Relaxed structures from a DFT study of Ta on B's site in free-standing monolayer h-BN

They can include metastable forms and reference structures, such as a clean host or a free molecule. Learned potentials proposed many of the starting structures, and made any amorphous part.

A slab (B80N81Ta, charge +2), relaxed in r2SCAN+rVV10:
162
Lattice="22.4948 0 0 -11.2474 19.4811 0 0 0 16" pbc="T T F"
B 10.001 0.003 7.037
B 12.494 0.004 7.037
N 9.998 1.445 7.029
N 12.497 1.445 7.029
B 11.247 2.168 7.012
N 8.749 3.609 7.04
N 11.248 3.609 6.995
N 13.746 3.609 7.039
B 10 4.332 6.999
B 12.495 4.332 6.999
N 7.5 5.772 7.04
N 9.998 5.772 6.983
N 12.497 5.772 6.982
N 14.995 5.772 7.038
B 8.752 6.494 6.999
B 11.248 6.493 6.975
B 13.744 6.494 6.998
N 6.251 7.936 7.028
N 8.749 7.936 6.994
N 11.248 7.936 6.981
N 13.746 7.936 6.993
N 16.245 7.935 7.026
B 5.004 8.659 7.037
B 7.502 8.656 7.01
B 9.999 8.655 6.998
B 12.496 8.655 6.997
B 14.993 8.656 7.009
B 17.491 8.659 7.035
N -5 10.1 7.018
N -2.5 10.1 7.02
N 0 10.099 7.024
N 2.501 10.1 7.022
N 5.001 10.1 7.02
N 7.5 10.1 7.026
N 9.999 10.1 7.037
N 12.496 10.1 7.037
N 14.995 10.1 7.025
B -3.751 10.822 7.015
B -1.25 10.823 7.009
B 1.251 10.823 7.009
B 3.751 10.822 7.016
B 6.25 10.818 7.034
B 16.245 10.818 7.033
N -3.751 12.265 7.019
N -1.25 12.265 6.991
N 1.251 12.265 6.991
N 3.751 12.266 7.019
B -2.499 12.986 7.007
B 0 12.987 6.988
B 2.5 12.986 7.008
N -2.501 14.431 7.022
N 0 14.431 6.991
N 2.501 14.431 7.022
B -1.249 15.152 7.008
B 1.249 15.152 7.008
N -1.25 16.597 7.021
N 1.25 16.597 7.021
B 0 17.318 7.017
N 0 18.762 7.022
B 7.512 0.005 7.141
B 14.983 0.005 7.141
N 7.499 1.446 7.135
N 14.996 1.446 7.135
B 8.754 2.169 7.063
B 13.741 2.169 7.062
B 7.506 4.334 7.077
B 14.989 4.334 7.075
N 5.002 5.772 7.137
N 17.493 5.772 7.135
B 3.76 6.504 7.144
B 6.256 6.496 7.063
B 16.239 6.496 7.061
B 18.735 6.503 7.142
N -3.752 7.937 7.073
N -1.251 7.936 7.113
N 1.251 7.936 7.114
N 3.752 7.937 7.076
B -2.503 8.662 7.065
B 0 8.663 7.082
B 2.503 8.662 7.067
B 8.749 10.815 7.059
B 11.248 10.813 7.073
B 13.746 10.815 7.059
N -6.25 12.263 7.07
N 6.25 12.263 7.071
N 8.75 12.263 7.131
N 13.745 12.263 7.131
B -4.998 12.982 7.062
B 4.998 12.982 7.062
B 7.496 12.973 7.138
B 15 12.973 7.138
N -5 14.43 7.109
N 5.001 14.43 7.108
B -3.745 15.15 7.078
B 3.746 15.15 7.078
N -3.749 16.596 7.11
N 3.75 16.596 7.11
B -2.494 17.318 7.065
B 2.495 17.318 7.065
N -2.498 18.762 7.074
N 2.498 18.762 7.074
B 6.264 2.173 7.211
B 16.231 2.173 7.211
N 6.252 3.609 7.168
N 16.243 3.609 7.167
B 5.014 4.338 7.213
B 17.481 4.338 7.212
N -2.505 5.779 7.232
N 2.505 5.779 7.234
B -1.256 6.507 7.21
B 1.256 6.507 7.211
N 11.248 12.262 7.164
B 9.998 12.97 7.208
B 12.497 12.97 7.208
N -7.496 14.422 7.227
N 7.496 14.422 7.226
B -6.24 15.14 7.204
B 6.241 15.14 7.203
B -4.985 17.315 7.205
B 4.985 17.315 7.205
N -4.99 18.761 7.229
N 4.99 18.761 7.229
N 5.004 1.447 7.35
N 0 5.777 7.288
N 9.998 14.423 7.347
N 12.497 14.423 7.348
N -6.244 16.592 7.282
N 6.245 16.593 7.281
B 5.037 0.007 7.356
B 17.458 0.007 7.357
N 17.491 1.447 7.351
N 3.755 3.61 7.352
N 18.74 3.611 7.352
B 0 4.364 7.449
B 2.524 4.359 7.361
B 19.971 4.359 7.36
B 8.735 15.116 7.354
B 13.76 15.116 7.355
B -7.468 17.299 7.442
B 7.468 17.299 7.443
B 3.779 2.182 7.457
B 18.716 2.182 7.458
N -1.263 3.636 7.52
N 1.263 3.636 7.519
B 11.248 15.117 7.454
N -8.73 16.569 7.514
N 8.73 16.569 7.513
N -7.467 18.757 7.514
N 7.467 18.757 7.515
N 2.51 1.449 7.71
N 19.985 1.449 7.712
N 11.248 16.583 7.708
B 2.601 0.007 7.754
B 19.894 0.007 7.756
B 1.307 2.248 7.758
B 21.189 2.248 7.758
B 9.953 17.225 7.754
B 12.542 17.225 7.753
N 0 1.614 8.119
N -9.849 18.674 8.115
N 9.849 18.673 8.116
Ta 0 -0.002 9.025

A slab (B80N81Ta, net moment 2 μB), relaxed in r2SCAN+rVV10:
162
Lattice="22.4948 0 0 -11.2474 19.4811 0 0 0 16" pbc="T T F"
B -5.001 8.659 6.943
B -2.5 8.66 6.939
N -4.999 10.101 6.922
N -2.499 10.102 6.906
N 0.001 10.102 6.913
N 2.501 10.102 6.935
B -6.249 10.82 6.944
B -3.749 10.823 6.908
B -1.249 10.823 6.901
B 1.252 10.824 6.915
B 3.751 10.824 6.945
N -3.748 12.266 6.907
N -1.248 12.267 6.892
N 1.252 12.267 6.905
N 3.752 12.267 6.941
B -4.998 12.985 6.941
B -2.498 12.988 6.902
B 0.002 12.988 6.898
B 2.502 12.989 6.925
N -2.498 14.431 6.915
N 0.002 14.432 6.906
N 2.503 14.432 6.934
B -1.248 15.153 6.917
B 1.252 15.153 6.925
N -1.248 16.596 6.937
N 1.252 16.596 6.942
B 0.002 17.317 6.946
B 9.998 0 6.99
B 12.498 0 6.987
N 9.995 1.443 7.007
N 12.498 1.443 7.001
B 8.744 2.163 7.045
B 11.246 2.164 7.003
B 13.749 2.164 7.029
N 8.744 3.606 7.044
N 11.246 3.607 7.006
N 13.747 3.607 7.024
B 9.995 4.327 7.018
B 12.496 4.328 7.006
B 14.996 4.328 7.042
N 7.496 5.769 7.044
N 9.996 5.77 7.01
N 12.496 5.771 6.997
N 14.996 5.771 7.008
N 17.495 5.771 7.039
B -3.754 6.499 7.019
B 6.246 6.49 7.044
B 8.746 6.492 7.018
B 11.246 6.492 6.999
B 13.746 6.492 6.992
B 16.245 6.492 6.999
N -3.751 7.939 6.955
N -1.25 7.939 6.967
N 1.251 7.938 6.986
N 3.75 7.937 6.998
N 6.248 7.934 7.006
N 8.747 7.935 7.007
N 11.246 7.935 6.998
N 13.746 7.935 6.978
N 16.245 7.936 6.961
B 0.001 8.66 6.953
B 2.501 8.659 6.97
B 5 8.658 6.988
B 7.498 8.657 7.003
B 9.997 8.657 7.007
B 12.496 8.657 6.992
B 14.995 8.657 6.964
N 5 10.101 6.966
N 7.499 10.101 7.001
N 9.998 10.1 7.025
N 12.496 10.1 7.01
N 14.995 10.1 6.962
B 6.25 10.823 6.987
B 8.749 10.823 7.03
B 11.247 10.822 7.044
B 13.746 10.821 7.001
N -6.247 12.262 6.957
N 6.251 12.266 7
N 13.746 12.264 7.042
B -7.496 12.98 7.021
B 5.002 12.989 6.979
N -4.997 14.429 6.97
N 5.002 14.432 7.003
B -3.747 15.151 6.956
B 3.753 15.154 6.978
N -3.748 16.595 6.989
N 3.752 16.597 7.003
B -2.498 17.317 6.973
B 2.502 17.318 6.98
N -2.499 18.76 7.001
N 0.001 18.76 6.967
N 2.501 18.761 7
B 7.5 -0.001 7.066
B 14.998 0.001 7.06
N 7.493 1.442 7.089
N 15 1.444 7.071
B 16.249 2.165 7.141
N 6.244 3.605 7.142
N 16.246 3.608 7.105
B 7.494 4.326 7.074
B 17.495 4.329 7.126
N -2.505 5.783 7.075
N -0.001 5.78 7.124
N 2.501 5.777 7.114
N 4.996 5.767 7.087
B -1.252 6.499 7.052
B 1.25 6.498 7.072
B 3.75 6.495 7.064
N 8.751 12.267 7.072
N 11.248 12.264 7.106
B 7.5 12.987 7.06
B 10 12.988 7.142
B 12.497 12.985 7.127
N -7.492 14.419 7.078
N 7.5 14.428 7.115
B -6.245 15.146 7.055
B 6.251 15.153 7.085
N -6.243 16.589 7.127
N 6.25 16.595 7.143
B -4.995 17.315 7.075
B 5.001 17.318 7.085
N -4.995 18.758 7.118
N 4.998 18.761 7.115
B 17.489 0.001 7.245
B 6.241 2.162 7.169
N 18.743 3.611 7.246
B -2.513 4.35 7.22
B 4.994 4.324 7.169
N 12.498 14.425 7.247
B -8.737 15.129 7.221
B 8.746 15.144 7.244
N 4.992 1.441 7.286
N 17.498 1.446 7.259
N 3.744 3.603 7.286
B 2.504 4.342 7.257
B -0.004 4.351 7.304
N 10.002 14.429 7.259
B -7.482 17.302 7.305
B 7.493 17.313 7.305
B -6.236 19.478 7.259
B 3.738 2.158 7.409
B 18.746 2.168 7.38
N -1.268 3.648 7.371
N 1.256 3.637 7.395
B 11.25 15.148 7.38
N -8.723 16.558 7.37
N 8.739 16.577 7.377
N -7.471 18.751 7.396
N 7.48 18.76 7.378
N 11.255 16.58 7.648
N 2.491 1.439 7.669
N 19.988 1.456 7.65
B 1.254 2.235 7.729
B -1.284 2.254 7.721
B -9.939 17.241 7.716
B 9.961 17.283 7.687
B -8.688 19.451 7.725
B 8.704 19.466 7.688
N 9.853 18.674 8.031
N -0.024 1.683 8.126
N -9.807 18.619 8.115
Ta 0.039 0.021 9.108

A slab (B80N81Ta, charge +1, net moment 1 μB), relaxed in r2SCAN+rVV10:
162
Lattice="22.4948 0 0 -11.2474 19.4811 0 0 0 16" pbc="T T F"
B 10 0.002 7.014
B 12.495 0.002 7.013
N 9.997 1.445 7.018
N 12.498 1.445 7.018
B 11.248 2.167 7.011
N 11.248 3.609 7.011
B 9.999 4.331 7.024
B 12.496 4.331 7.024
N 9.998 5.772 7.021
N 12.497 5.772 7.021
B 8.75 6.494 7.036
B 11.248 6.493 7.019
B 13.745 6.494 7.036
N 6.25 7.936 7.046
N 8.749 7.936 7.033
N 11.248 7.936 7.031
N 13.746 7.936 7.034
N 16.245 7.936 7.047
B 5.003 8.659 7.042
B 7.501 8.657 7.037
B 9.999 8.656 7.042
B 12.496 8.656 7.043
B 14.995 8.657 7.039
B 17.493 8.659 7.043
N -5 10.1 7.021
N -2.5 10.101 7.01
N 0 10.1 7.01
N 2.5 10.101 7.009
N 5 10.101 7.018
N 7.5 10.101 7.045
N 14.995 10.1 7.048
B -3.75 10.822 7.008
B -1.25 10.823 6.996
B 1.25 10.823 6.996
B 3.751 10.822 7.006
B 6.25 10.819 7.037
B 16.245 10.819 7.041
N -3.75 12.265 7.005
N -1.25 12.265 6.978
N 1.25 12.266 6.977
N 3.75 12.265 7.001
B -4.998 12.984 7.047
B -2.499 12.987 6.991
B 0 12.987 6.974
B 2.5 12.987 6.988
B 4.998 12.984 7.042
N -2.5 14.431 6.998
N 0 14.431 6.974
N 2.5 14.431 6.996
B -3.747 15.15 7.049
B -1.249 15.152 6.985
B 1.249 15.152 6.984
B 3.747 15.15 7.045
N -1.25 16.596 6.992
N 1.25 16.596 6.991
B -2.496 17.317 7.032
B 0 17.318 6.988
B 2.496 17.318 7.03
N -2.497 18.761 7.044
N 0 18.761 6.994
N 2.497 18.761 7.042
B 7.509 0.003 7.117
B 14.986 0.003 7.115
N 7.498 1.445 7.125
N 14.997 1.445 7.123
B 8.751 2.167 7.061
B 13.744 2.167 7.06
N 8.748 3.609 7.055
N 13.747 3.608 7.054
B 7.503 4.332 7.097
B 14.992 4.332 7.095
N 5.001 5.771 7.145
N 7.5 5.772 7.067
N 14.996 5.772 7.067
N 17.494 5.771 7.144
B 3.758 6.502 7.141
B 6.253 6.495 7.083
B 16.242 6.495 7.082
B 18.738 6.502 7.14
N -3.752 7.938 7.071
N -1.25 7.937 7.095
N 1.251 7.938 7.095
N 3.752 7.938 7.071
B -2.502 8.661 7.055
B 0 8.661 7.064
B 2.502 8.661 7.055
N 9.999 10.1 7.075
N 12.497 10.1 7.077
B 8.749 10.819 7.084
B 11.248 10.817 7.111
B 13.746 10.819 7.087
N -6.249 12.263 7.066
N 6.249 12.263 7.061
N 8.75 12.264 7.143
N 13.745 12.264 7.147
B 7.496 12.976 7.132
B 14.999 12.976 7.137
N -4.999 14.429 7.082
N 4.999 14.429 7.076
N -3.748 16.595 7.074
N 3.749 16.596 7.07
B 6.257 2.17 7.215
B 16.238 2.17 7.212
N 6.251 3.609 7.181
N 16.244 3.609 7.179
B 5.008 4.333 7.225
B 17.487 4.333 7.223
N -2.505 5.781 7.215
N 2.506 5.781 7.217
B -1.254 6.503 7.189
B 1.254 6.504 7.189
N 11.248 12.263 7.192
B 9.999 12.977 7.227
B 12.497 12.977 7.229
N -7.494 14.421 7.209
N 7.494 14.421 7.204
B -6.242 15.143 7.178
B 6.243 15.143 7.172
N -6.242 16.591 7.248
N 6.242 16.591 7.244
B -4.988 17.315 7.171
B 4.989 17.315 7.167
N -4.988 18.76 7.197
N 4.989 18.761 7.194
B 5.032 0.004 7.341
B 17.463 0.004 7.338
N 17.491 1.446 7.35
B 19.975 4.355 7.35
N 0 5.78 7.261
B 8.735 15.122 7.345
B 13.76 15.122 7.348
N 5.004 1.446 7.352
N 3.755 3.61 7.36
N 18.74 3.61 7.358
B 0 4.359 7.429
B 2.52 4.355 7.352
N 9.998 14.425 7.358
N 12.497 14.425 7.36
B -7.471 17.301 7.423
B 7.472 17.301 7.421
B 3.767 2.174 7.478
B 18.728 2.174 7.476
N -1.266 3.643 7.5
N 1.266 3.643 7.501
B 11.247 15.132 7.479
N -8.724 16.563 7.499
N 8.724 16.563 7.497
N -7.458 18.755 7.498
N 7.458 18.755 7.496
N 2.51 1.449 7.741
N 19.984 1.449 7.74
N 11.247 16.583 7.74
B -1.294 2.253 7.794
B 1.294 2.253 7.795
B -9.942 17.234 7.793
B 9.942 17.233 7.793
B -8.647 19.474 7.794
B 8.647 19.474 7.793
N 0 1.667 8.168
N -9.802 18.647 8.168
N 9.802 18.647 8.168
Ta -0.001 -0.001 9.026

A slab (B80N81Ta, charge +2), relaxed in HSE06:
162
Lattice="22.4557 0 0 -11.2278 19.4472 0 0 0 16" pbc="T T F"
B 11.228 2.164 7.041
N 11.228 3.603 7.032
B 9.983 4.324 7.035
B 12.473 4.324 7.036
N 9.981 5.762 7.026
N 12.475 5.762 7.027
B 8.736 6.483 7.036
B 11.228 6.482 7.022
B 13.719 6.483 7.037
N 8.734 7.922 7.032
N 11.228 7.922 7.027
N 13.722 7.922 7.033
B 7.488 8.641 7.041
B 9.981 8.64 7.036
B 12.474 8.64 7.036
B 14.967 8.641 7.043
N 4.992 10.083 7.049
N -1.248 12.244 7.044
N 1.248 12.244 7.043
B 0 12.965 7.042
N 0 14.406 7.044
N 0 18.729 7.049
B 7.499 0.005 7.138
B 9.984 0.003 7.058
B 12.472 0.003 7.058
B 14.957 0.005 7.138
N 7.486 1.443 7.132
N 9.981 1.443 7.052
N 12.475 1.443 7.052
N 14.97 1.443 7.132
B 8.739 2.165 7.077
B 13.717 2.165 7.077
N 8.734 3.603 7.062
N 13.722 3.603 7.063
B 7.493 4.326 7.089
B 14.963 4.326 7.09
N 4.993 5.761 7.13
N 7.487 5.762 7.062
N 14.969 5.762 7.064
N 17.463 5.762 7.132
B 3.753 6.492 7.135
B 6.245 6.485 7.076
B 16.211 6.485 7.078
B 18.702 6.492 7.137
N -3.745 7.923 7.087
N -1.249 7.922 7.116
N 1.249 7.922 7.115
N 3.745 7.923 7.084
N 6.24 7.922 7.052
N 16.216 7.922 7.054
B -2.499 8.647 7.083
B 0 8.647 7.095
B 2.499 8.646 7.081
B 4.995 8.644 7.058
B 17.461 8.645 7.06
N -4.992 10.083 7.051
N -2.496 10.083 7.056
N 0 10.082 7.061
N 2.496 10.083 7.055
N 7.487 10.082 7.053
N 9.981 10.082 7.063
N 12.475 10.082 7.063
N 14.969 10.083 7.054
B -3.744 10.803 7.052
B -1.248 10.805 7.051
B 1.248 10.805 7.051
B 3.744 10.803 7.051
B 6.239 10.799 7.059
B 8.734 10.797 7.077
B 11.228 10.795 7.089
B 13.722 10.797 7.077
B 16.217 10.799 7.06
N -6.238 12.242 7.087
N -3.744 12.244 7.057
N 3.744 12.244 7.057
N 6.238 12.242 7.087
N 8.735 12.242 7.132
N 13.721 12.243 7.131
B -4.989 12.96 7.084
B -2.495 12.964 7.052
B 2.495 12.964 7.052
B 4.989 12.96 7.084
B 7.482 12.951 7.138
B 14.973 12.951 7.137
N -4.991 14.405 7.118
N -2.496 14.406 7.062
N 2.496 14.406 7.062
N 4.991 14.405 7.119
B -3.739 15.123 7.097
B -1.246 15.126 7.052
B 1.246 15.126 7.052
B 3.739 15.123 7.098
N -3.743 16.567 7.118
N -1.248 16.567 7.056
N 1.248 16.567 7.056
N 3.743 16.567 7.119
B -2.49 17.288 7.083
B 0 17.288 7.051
B 2.49 17.288 7.084
N -2.493 18.729 7.086
N 2.493 18.729 7.086
B 6.252 2.169 7.197
B 16.204 2.169 7.198
N 6.24 3.603 7.16
N 16.215 3.603 7.161
B 5.005 4.33 7.196
B 17.451 4.33 7.197
N -2.501 5.768 7.209
N 2.501 5.768 7.207
B -1.253 6.494 7.191
B 1.253 6.494 7.19
N 11.228 12.242 7.159
B 9.98 12.948 7.196
B 12.475 12.948 7.196
N -7.483 14.398 7.209
N 7.483 14.397 7.211
B -6.23 15.115 7.193
B 6.23 15.114 7.195
B -4.977 17.285 7.194
B 4.977 17.285 7.194
N -4.982 18.729 7.211
N 4.982 18.729 7.211
B 5.027 0.007 7.327
B 17.429 0.007 7.328
N 4.995 1.444 7.322
N 17.461 1.444 7.322
N 3.748 3.603 7.32
N 18.708 3.603 7.321
B 2.519 4.349 7.324
B 19.936 4.349 7.325
N 0 5.765 7.256
N 9.981 14.4 7.32
N 12.474 14.4 7.319
B 8.72 15.091 7.326
B 13.735 15.091 7.325
N -6.234 16.564 7.26
N 6.234 16.564 7.262
B 3.772 2.177 7.423
B 18.684 2.177 7.424
B 0 4.355 7.406
B 11.228 15.092 7.422
B -7.456 17.27 7.409
B 7.456 17.27 7.411
N -1.261 3.628 7.475
N 1.261 3.628 7.474
N -8.716 16.541 7.476
N 8.716 16.541 7.478
N -7.455 18.725 7.478
N 7.455 18.725 7.478
B 2.596 0.008 7.714
B 19.86 0.007 7.715
N 2.505 1.446 7.669
N 19.951 1.446 7.671
B 1.304 2.244 7.712
B 21.151 2.244 7.713
N 11.228 16.555 7.669
B 9.936 17.195 7.714
B 12.519 17.195 7.713
N 0 1.61 8.074
N -9.833 18.642 8.076
N 9.834 18.642 8.076
Ta 0 0.001 8.978

A slab (B80N81Ta, charge +1, net moment 1 μB), relaxed in HSE06:
162
Lattice="22.4557 0 0 -11.2278 19.4472 0 0 0 16" pbc="T T F"
B 9.982 0.003 6.989
B 12.474 0.003 6.98
N 9.979 1.442 6.999
N 12.476 1.442 6.991
B 8.734 2.163 7.047
B 11.228 2.163 6.993
B 13.722 2.163 7.032
N 11.228 3.602 7.007
N 13.723 3.602 7.04
B 9.981 4.323 7.028
B 12.475 4.323 7.022
N 9.98 5.762 7.04
N 12.475 5.762 7.035
B 11.228 6.482 7.043
B -1.248 10.805 7.039
B 1.248 10.805 7.035
B 3.744 10.803 7.048
N -3.743 12.244 7.045
N -1.248 12.245 7.01
N 1.248 12.245 7.004
N 3.744 12.244 7.032
B -2.495 12.964 7.018
B 0 12.965 6.992
B 2.495 12.964 7.007
N -2.496 14.406 7.007
N 0 14.406 6.971
N 2.496 14.406 6.993
B -1.247 15.126 6.98
B 1.247 15.126 6.972
B 3.741 15.124 7.032
N -1.248 16.567 6.972
N 1.248 16.567 6.963
N 3.743 16.567 7.039
B -2.493 17.288 7.013
B 0 17.288 6.961
B 2.493 17.288 6.996
N -2.494 18.729 7.019
N 0 18.729 6.964
N 2.494 18.729 7.002
B 7.494 0.003 7.096
B 14.962 0.003 7.074
N 7.484 1.443 7.106
N 14.972 1.443 7.085
N 8.732 3.602 7.052
B 7.489 4.323 7.1
B 14.967 4.324 7.085
N 7.486 5.761 7.085
N 14.97 5.762 7.075
N 17.464 5.761 7.148
B 6.241 6.483 7.106
B 8.735 6.482 7.062
B 13.721 6.482 7.056
B 16.215 6.483 7.098
N -3.745 7.925 7.104
N -1.248 7.924 7.125
N 1.249 7.924 7.125
N 3.745 7.924 7.106
N 6.239 7.922 7.085
N 8.734 7.922 7.07
N 11.228 7.922 7.065
N 13.722 7.922 7.068
N 16.217 7.922 7.082
B -2.497 8.646 7.094
B 0 8.647 7.1
B 2.498 8.646 7.093
B 4.994 8.644 7.084
B 7.487 8.642 7.079
B 9.981 8.641 7.08
B 12.475 8.641 7.08
B 14.969 8.642 7.079
B 17.462 8.644 7.084
N -4.991 10.083 7.072
N -2.496 10.084 7.058
N 0 10.084 7.052
N 2.496 10.084 7.053
N 4.991 10.083 7.065
N 7.487 10.083 7.088
N 9.981 10.082 7.113
N 12.475 10.082 7.115
N 14.969 10.083 7.094
B -3.744 10.804 7.057
B 6.239 10.8 7.079
B 8.734 10.8 7.119
B 11.228 10.799 7.144
B 13.722 10.8 7.125
B 16.217 10.8 7.088
N -6.238 12.242 7.103
N 6.238 12.241 7.088
B -4.99 12.962 7.078
B 4.99 12.961 7.061
B 7.483 12.954 7.148
N -4.991 14.405 7.094
N 4.991 14.404 7.073
B -3.741 15.125 7.051
N -3.743 16.567 7.061
B 4.982 17.286 7.133
B 6.244 2.165 7.203
B 16.212 2.165 7.181
N 6.239 3.602 7.176
N 16.217 3.602 7.158
B 4.998 4.324 7.227
B 17.458 4.325 7.211
N -2.501 5.77 7.222
N 2.501 5.77 7.229
N 4.992 5.761 7.159
B -1.251 6.492 7.205
B 1.252 6.492 7.207
B 3.75 6.49 7.161
B 18.706 6.49 7.154
N 8.735 12.243 7.166
N 11.228 12.242 7.215
N 13.721 12.243 7.175
B 9.981 12.956 7.244
B 12.475 12.956 7.249
B 14.973 12.954 7.162
N -7.481 14.396 7.22
N 7.482 14.396 7.203
B -6.232 15.118 7.182
B 6.233 15.118 7.161
N -6.232 16.563 7.243
N 6.233 16.563 7.219
B -4.981 17.286 7.157
N -4.982 18.728 7.179
N 4.982 18.728 7.153
B 5.021 0.004 7.331
B 17.435 0.004 7.307
N 4.993 1.443 7.344
N 17.463 1.443 7.322
N 18.709 3.602 7.347
N 0 5.769 7.274
B 8.721 15.096 7.345
N 3.747 3.602 7.362
B 2.514 4.346 7.36
B 19.941 4.346 7.351
B 0 4.351 7.441
N 9.981 14.401 7.367
N 12.474 14.401 7.374
B 13.735 15.096 7.358
B -7.46 17.272 7.425
B 7.46 17.272 7.404
B 3.758 2.169 7.48
B 18.697 2.169 7.463
N -1.264 3.637 7.511
N 1.264 3.637 7.516
B 11.228 15.108 7.492
N -8.71 16.535 7.51
N 8.709 16.535 7.494
N -7.446 18.723 7.501
N 7.446 18.723 7.479
N 19.948 1.446 7.743
N 2.506 1.446 7.755
B -1.293 2.25 7.806
B 1.291 2.25 7.812
N 11.227 16.556 7.757
B -9.923 17.204 7.812
B 9.922 17.204 7.802
B -8.631 19.44 7.809
B 8.63 19.439 7.793
N -0.002 1.667 8.191
N -9.78 18.613 8.196
N 9.777 18.613 8.183
Ta 11.223 19.444 9.039

A slab (B80N81Ta, net moment 2 μB), relaxed in HSE06:
162
Lattice="22.4557 0 0 -11.2278 19.4472 0 0 0 16" pbc="T T F"
B -4.992 8.644 6.939
B -2.496 8.644 6.929
B 0.001 8.644 6.937
B 2.496 8.644 6.95
N -4.991 10.083 6.912
N -2.495 10.084 6.887
N 0.001 10.084 6.887
N 2.497 10.084 6.905
N 4.992 10.084 6.94
B -6.238 10.802 6.937
B -3.743 10.804 6.893
B -1.247 10.805 6.876
B 1.249 10.805 6.885
B 3.745 10.805 6.915
N -3.742 12.245 6.89
N -1.246 12.246 6.864
N 1.25 12.246 6.871
N 3.745 12.246 6.909
B -4.99 12.964 6.933
B -2.494 12.966 6.881
B 0.002 12.966 6.868
B 2.498 12.967 6.893
N -2.494 14.407 6.898
N 0.002 14.407 6.879
N 2.498 14.408 6.907
B -3.742 15.126 6.949
B -1.246 15.127 6.898
B 1.25 15.128 6.902
N -1.247 16.568 6.926
N 1.25 16.568 6.928
B 0.002 17.288 6.938
B 9.98 0.001 6.994
B 12.476 0.001 6.991
N 9.978 1.441 7.016
N 12.476 1.441 7.011
B 11.227 2.161 7.012
B 13.725 2.161 7.042
N 11.226 3.601 7.015
N 13.723 3.601 7.037
B 9.978 4.32 7.024
B 12.475 4.321 7.016
N 7.483 5.76 7.042
N 9.978 5.761 7.011
N 12.474 5.761 7.002
N 14.97 5.761 7.017
B -3.747 6.487 7.026
B 6.235 6.479 7.037
B 8.73 6.48 7.014
B 11.226 6.481 6.999
B 13.722 6.481 6.996
B 16.217 6.481 7.007
N -3.744 7.925 6.953
N -1.248 7.925 6.96
N 1.248 7.924 6.972
N 3.743 7.923 6.982
N 6.237 7.92 6.992
N 8.732 7.921 6.997
N 11.227 7.922 6.993
N 13.722 7.922 6.978
N 16.217 7.922 6.961
B 4.991 8.643 6.969
B 7.485 8.642 6.988
B 9.979 8.642 6.999
B 12.474 8.642 6.989
B 14.969 8.642 6.963
N 7.486 10.083 6.982
N 9.98 10.083 7.015
N 12.475 10.083 7.005
N 14.969 10.083 6.958
B 6.239 10.804 6.963
B 8.734 10.805 7.016
B 11.228 10.803 7.038
B 13.722 10.803 6.999
N -6.237 12.242 6.953
N 6.24 12.245 6.976
N 13.722 12.244 7.043
B -7.483 12.958 7.024
B 4.993 12.966 6.953
B 7.487 12.964 7.043
N -4.989 14.405 6.968
N 4.994 14.407 6.982
B 3.746 15.128 6.958
N -3.742 16.567 6.989
N 3.746 16.568 6.992
B -2.494 17.287 6.971
B 2.498 17.288 6.971
N -2.495 18.728 7.005
N 0.001 18.728 6.968
N 2.497 18.729 7.002
B 7.486 0 7.076
B 14.971 0.001 7.067
N 7.479 1.44 7.1
N 14.974 1.442 7.085
B 8.728 2.16 7.054
N 6.233 3.599 7.149
N 8.729 3.6 7.051
N 16.218 3.602 7.123
B 7.481 4.319 7.078
B 14.971 4.321 7.056
B 17.465 4.321 7.144
N -2.5 5.772 7.087
N -0.001 5.77 7.132
N 2.497 5.767 7.116
N 4.987 5.758 7.085
N 17.465 5.761 7.052
B -1.25 6.488 7.056
B 1.248 6.487 7.071
B 3.744 6.484 7.058
N 8.735 12.246 7.059
N 11.228 12.243 7.104
B 9.983 12.966 7.138
B 12.475 12.963 7.131
N -7.48 14.395 7.087
N 7.486 14.402 7.103
B -6.235 15.121 7.061
B 6.24 15.126 7.072
N -6.232 16.562 7.139
N 6.239 16.567 7.139
B -4.987 17.285 7.084
B 4.992 17.288 7.082
N -4.987 18.726 7.13
N 4.989 18.729 7.121
B 6.23 2.159 7.181
B 16.222 2.162 7.159
B -2.507 4.342 7.24
B 4.985 4.317 7.174
B -8.722 15.104 7.235
B 8.73 15.116 7.244
B 17.458 0.001 7.258
N 4.983 1.439 7.301
N 17.468 1.444 7.279
N 3.738 3.597 7.297
N 18.711 3.604 7.268
B -0.003 4.344 7.321
B 2.5 4.335 7.267
N 9.984 14.404 7.262
N 12.476 14.4 7.257
B -7.47 17.274 7.322
B 7.479 17.282 7.311
B -6.226 19.445 7.275
B 3.731 2.155 7.426
B 18.715 2.164 7.403
N -1.265 3.642 7.394
N 1.255 3.632 7.413
B 11.231 15.122 7.391
N -8.708 16.531 7.391
N 8.722 16.546 7.385
N -7.459 18.719 7.415
N 7.466 18.726 7.392
N 2.488 1.439 7.69
N 19.955 1.453 7.675
B -1.277 2.25 7.748
N 11.234 16.55 7.667
B -9.922 17.214 7.738
B 9.941 17.247 7.706
B -8.675 19.418 7.746
B 8.685 19.431 7.71
B 1.254 2.233 7.753
N -9.792 18.59 8.138
N 9.827 18.633 8.06
N -0.019 1.683 8.159
Ta 0.024 0.013 9.136
